Relaxed surfaces of Mo2C (Pbcn)

Miller indices refer to the conventional cell with roughly a = 4.7 Å, b = 6.1 Å, c = 5.2 Å. A slab's termination, or an adsorbate's site, needn't be the most stable one. Unless it was free, the lattice is the bulk crystal's, which may come from another functional.

A (111) slab (12 C and 24 Mo atoms), relaxed in RPBE:
36
Lattice="7.0846 0 0 3.2017 7.0343 0 0 0 23.4622" pbc="T T F"
Mo 3.618 4.366 7.523
C 7.685 1.887 8.137
Mo 7.89 4.005 8.093
C 9.265 5.647 8.098
Mo 5.64 2.055 8.308
Mo 2.643 1.811 8.639
C 5.791 6.783 8.896
Mo 3.691 6.949 8.926
C 4.13 3.307 9.083
Mo 7.852 6.705 9.285
Mo 5.667 4.758 9.494
Mo 2.632 4.448 10.088
Mo 7.568 2.58 10.349
Mo 4.661 2.289 10.852
Mo 2.424 0.355 11.069
C 4.533 0.21 11.316
C 6.095 3.788 11.321
Mo 6.639 0.043 11.532
Mo 7.53 5.224 11.93
C 0.989 1.478 12.142
C 2.552 5.057 12.146
Mo 4.661 4.912 12.393
Mo 2.424 2.978 12.61
Mo 6.601 2.687 13.113
Mo 4.453 0.819 13.374
Mo 1.417 0.509 13.968
Mo 9.519 5.596 14.177
C 2.955 1.96 14.38
Mo 6.596 5.352 14.536
C 4.495 5.519 14.566
Mo 4.442 3.456 14.823
Mo 8.529 3.212 15.155
C 6.484 3.379 15.325
Mo 6.279 1.262 15.369
C 8.106 6.654 15.364
Mo 3.467 0.901 15.939

A (111) slab with N added as an adsorbate (12 C, 24 Mo and 1 N atoms), relaxed in RPBE with the first 23 atoms held:
37
Lattice="7.0846 0 0 3.2017 7.0343 0 0 0 23.4622" pbc="T T F"
Mo 3.618 4.366 6.273
Mo 7.89 4.005 6.843
C 9.265 5.647 6.848
C 7.685 1.887 6.887
Mo 5.64 2.055 7.058
Mo 2.643 1.811 7.389
C 5.791 6.783 7.646
Mo 3.691 6.949 7.676
C 4.13 3.307 7.833
Mo 7.852 6.705 8.035
Mo 5.667 4.758 8.244
Mo 2.632 4.448 8.838
Mo 7.568 2.58 9.099
Mo 4.661 2.289 9.602
Mo 2.424 0.355 9.819
C 4.533 0.21 10.066
C 6.095 3.788 10.071
Mo 6.639 0.043 10.282
Mo 7.53 5.224 10.68
C 0.989 1.478 10.892
C 2.552 5.057 10.896
Mo 4.661 4.912 11.143
Mo 2.424 2.978 11.36
Mo 6.586 2.676 11.865
Mo 4.485 0.807 12.121
Mo 1.373 0.505 12.731
Mo 9.504 5.66 12.922
C 3.023 1.952 13.037
Mo 6.608 5.336 13.286
C 4.492 5.484 13.283
Mo 4.436 3.445 13.6
Mo 1.417 3.072 13.934
C 6.455 3.367 14.032
C 8.069 6.72 14.121
Mo 6.347 1.235 14.293
Mo 3.293 0.911 14.67
N 1.212 1.137 14.857

A (111) slab with N added as an adsorbate (12 C, 24 Mo and 1 N atoms), relaxed in RPBE with the first 23 atoms held:
37
Lattice="7.0846 0 0 3.2017 7.0343 0 0 0 23.4622" pbc="T T F"
Mo 3.618 4.366 6.273
Mo 7.89 4.005 6.843
C 9.265 5.647 6.848
C 7.685 1.887 6.887
Mo 5.64 2.055 7.058
Mo 2.643 1.811 7.389
C 5.791 6.783 7.646
Mo 3.691 6.949 7.676
C 4.13 3.307 7.833
Mo 7.852 6.705 8.035
Mo 5.667 4.758 8.244
Mo 2.632 4.448 8.838
Mo 7.568 2.58 9.099
Mo 4.661 2.289 9.602
Mo 2.424 0.355 9.819
C 4.533 0.21 10.066
C 6.095 3.788 10.071
Mo 6.639 0.043 10.282
Mo 7.53 5.224 10.68
C 0.989 1.478 10.892
C 2.552 5.057 10.896
Mo 4.661 4.912 11.143
Mo 2.424 2.978 11.36
Mo 6.595 2.691 11.842
Mo 4.442 0.802 12.134
Mo 1.41 0.485 12.68
Mo 9.511 5.609 12.923
C 2.921 1.971 13.088
Mo 6.611 5.347 13.311
C 4.497 5.502 13.297
Mo 4.467 3.438 13.538
C 6.5 3.374 14.011
Mo 6.208 1.221 14.075
C 8.07 6.639 14.114
Mo 1.469 3.038 14.207
Mo 3.365 1.03 14.758
N 2.187 2.262 15.725
